Relaxed structures: P63/mmc Ru(10-10) on P4/mmm TaRu(111)

3 cells of Ru(10-10) on 2 of TaRu(111), with [0001] along [1-10]; the film is strained by +0.8% and −1.1% in the plane and +0.3% along its normal. The learned potential PET-MAD placed the film on the substrate, for up to three pairs of terminations. DFT then relaxed up to 6 Å on each side of the interface, with the rest of the substrate held and the rest of the film rigid, and the same atoms of each slab alone.

The interface (44 Ru and 14 Ta atoms), relaxed in r2SCAN+rVV10:
58
Lattice="4.3018 0 0 0 8.0096 0 0 0 38.4" pbc="T T F"
Ru 0.002 1.841 7.694
Ru 2.153 5.846 7.694
Ta 2.157 3.251 8.29
Ta 0.006 7.255 8.29
Ru 2.154 0.545 9.372
Ru 0.003 4.55 9.372
Ta 0.003 1.936 10.107
Ta 2.154 5.941 10.107
Ru 2.153 3.281 11.04
Ru 0.002 7.286 11.04
Ta 2.153 0.662 12.003
Ta 0.002 4.667 12.003
Ru 0 2.041 12.873
Ru 2.151 6.046 12.873
Ta 2.151 3.466 13.781
Ta 0 7.47 13.781
Ru 0.014 4.827 14.718
Ru 2.154 1.003 14.814
Ta 2.149 6.311 15.484
Ta 0.014 2.25 15.667
Ru 2.207 3.62 16.515
Ru 4.273 7.716 16.463
Ta 0.085 4.98 17.416
Ta 2.111 1.01 17.622
Ru 2.102 6.349 18.005
Ru 0.059 2.22 18.353
Ta 3.966 7.475 19.217
Ta 2.651 4.008 19.276
Ru 1.098 5.976 20.64
Ru 1.182 0.757 20.666
Ru 0.941 3.366 20.847
Ru 3.247 2 21.453
Ru 3.225 4.737 21.647
Ru 3.204 7.355 21.626
Ru 1.073 2.011 23.052
Ru 1.054 4.715 23.114
Ru 1.073 7.368 23.082
Ru 3.192 3.35 23.841
Ru 3.238 0.703 23.857
Ru 3.215 6.043 23.918
Ru 1.063 0.693 25.425
Ru 1.06 3.361 25.416
Ru 1.065 6.042 25.449
Ru 3.215 2.031 26.205
Ru 3.215 4.701 26.205
Ru 3.215 7.371 26.205
Ru 1.063 2.029 27.788
Ru 1.063 4.699 27.788
Ru 1.063 7.369 27.788
Ru 3.218 0.694 28.562
Ru 3.218 3.364 28.562
Ru 3.218 6.034 28.562
Ru 1.064 0.693 30.085
Ru 1.064 3.363 30.085
Ru 1.064 6.033 30.085
Ru 3.211 2.028 30.748
Ru 3.211 4.698 30.748
Ru 3.211 7.368 30.748

The slab of P4/mmm TaRu(111) alone (14 Ru and 14 Ta atoms), relaxed in r2SCAN+rVV10:
28
Lattice="4.3018 0 0 0 8.0096 0 0 0 25.6" pbc="T T F"
Ru 0.002 1.841 7.142
Ru 2.153 5.846 7.142
Ta 2.157 3.251 7.739
Ta 0.006 7.255 7.739
Ru 2.154 0.545 8.82
Ru 0.003 4.55 8.82
Ta 0.003 1.936 9.555
Ta 2.154 5.941 9.555
Ru 2.153 3.281 10.489
Ru 0.002 7.286 10.489
Ta 2.153 0.662 11.452
Ta 0.002 4.667 11.452
Ru 0 2.041 12.322
Ru 2.151 6.046 12.322
Ta 2.151 3.466 13.229
Ta 0 7.47 13.229
Ru 2.151 0.97 14.276
Ru 0 4.971 14.272
Ta 0 2.326 15.058
Ta 2.151 6.333 15.055
Ru 2.151 3.722 15.995
Ru 0 7.728 15.995
Ta 2.151 1.021 17.101
Ta 0 5.026 17.095
Ru 0 2.375 17.681
Ru 2.151 6.377 17.68
Ta 2.151 3.633 18.504
Ta 0 7.636 18.503

The strained slab of P63/mmc Ru(10-10) alone (30 Ru atoms), relaxed in r2SCAN+rVV10:
30
Lattice="4.3018 0 0 0 8.0096 0 0 0 23.04" pbc="T T F"
Ru 1.09 0.705 6.541
Ru 1.09 3.375 6.541
Ru 1.091 6.045 6.541
Ru 3.243 2.04 7.258
Ru 3.243 4.71 7.258
Ru 3.243 7.38 7.258
Ru 1.092 2.04 8.779
Ru 1.092 4.71 8.779
Ru 1.092 7.38 8.779
Ru 3.242 0.705 9.569
Ru 3.242 3.375 9.569
Ru 3.242 6.045 9.569
Ru 1.091 0.705 11.124
Ru 1.091 3.375 11.124
Ru 1.091 6.045 11.124
Ru 3.241 2.04 11.9
Ru 3.241 4.71 11.9
Ru 3.241 7.38 11.9
Ru 1.09 2.039 13.482
Ru 1.09 4.708 13.482
Ru 1.09 7.378 13.482
Ru 3.244 0.703 14.257
Ru 3.244 3.373 14.257
Ru 3.244 6.043 14.257
Ru 1.091 0.703 15.779
Ru 1.091 3.373 15.779
Ru 1.091 6.043 15.779
Ru 3.238 2.038 16.442
Ru 3.238 4.708 16.442
Ru 3.238 7.378 16.442

The interface (44 Ru and 14 Ta atoms), relaxed in r2SCAN+rVV10:
58
Lattice="4.3018 0 0 0 8.0096 0 0 0 38.4" pbc="T T F"
Ta 2.153 0.478 7.699
Ta 0.002 4.483 7.699
Ru 0.001 1.792 8.499
Ru 2.152 5.797 8.499
Ta 2.152 3.134 9.132
Ta 0.001 7.139 9.132
Ru 2.153 0.465 10.233
Ru 0.002 4.47 10.233
Ta 0.001 1.85 11.1
Ta 2.151 5.855 11.1
Ru 2.15 3.186 11.951
Ru 4.301 7.191 11.951
Ta 2.151 0.616 12.928
Ta 0 4.621 12.928
Ru 0 2.041 13.835
Ru 2.151 6.046 13.835
Ta 2.15 3.441 14.717
Ta 4.296 7.422 14.747
Ru 2.136 0.765 15.626
Ru 0.018 4.864 15.64
Ta 4.289 2.096 16.479
Ta 2.147 6.144 16.625
Ru 2.193 3.488 17.292
Ru 4.288 7.515 17.392
Ta 4.236 4.747 18.471
Ta 2.27 0.719 18.786
Ru 0.238 2.192 18.879
Ru 1.949 6.173 19.134
Ru 3.876 0.783 20.829
Ru 3.785 3.506 20.808
Ru 3.955 6.152 20.784
Ru 1.726 2.145 21.499
Ru 1.753 4.833 21.547
Ru 1.773 7.477 21.53
Ru 3.907 2.127 23.093
Ru 3.925 4.823 23.078
Ru 3.916 7.473 23.123
Ru 1.748 0.818 23.844
Ru 1.764 6.143 23.842
Ru 1.736 3.472 23.851
Ru 3.899 0.809 25.404
Ru 3.898 3.477 25.422
Ru 3.9 6.14 25.41
Ru 1.753 2.142 26.187
Ru 1.753 4.812 26.187
Ru 1.753 7.481 26.187
Ru 3.904 2.14 27.77
Ru 3.904 4.81 27.77
Ru 3.904 7.48 27.77
Ru 1.756 0.805 28.544
Ru 1.756 3.475 28.544
Ru 1.756 6.144 28.544
Ru 3.905 0.804 30.067
Ru 3.905 3.474 30.067
Ru 3.905 6.144 30.067
Ru 1.75 2.139 30.73
Ru 1.75 4.809 30.73
Ru 1.75 7.479 30.73

The slab of P4/mmm TaRu(111) alone (14 Ru and 14 Ta atoms), relaxed in r2SCAN+rVV10:
28
Lattice="4.3018 0 0 0 8.0096 0 0 0 25.6" pbc="T T F"
Ta 2.153 0.478 7.148
Ta 0.002 4.483 7.148
Ru 0.001 1.792 7.949
Ru 2.152 5.797 7.949
Ta 2.152 3.134 8.581
Ta 0.001 7.139 8.581
Ru 2.153 0.465 9.682
Ru 0.002 4.47 9.682
Ta 0.001 1.85 10.55
Ta 2.151 5.855 10.55
Ru 2.15 3.186 11.401
Ru 4.301 7.191 11.401
Ta 2.151 0.616 12.377
Ta 0 4.621 12.377
Ru 0 2.041 13.284
Ru 2.151 6.046 13.284
Ta 2.151 3.54 14.185
Ta 0 7.546 14.186
Ru 2.151 1.003 15.174
Ru 0 5 15.17
Ta 0 2.315 16.027
Ta 2.151 6.322 16.022
Ru 2.151 3.688 16.89
Ru 0 7.696 16.894
Ta 2.151 0.959 17.85
Ta 0 4.962 17.846
Ru 0.001 2.336 18.434
Ru 2.151 6.336 18.429
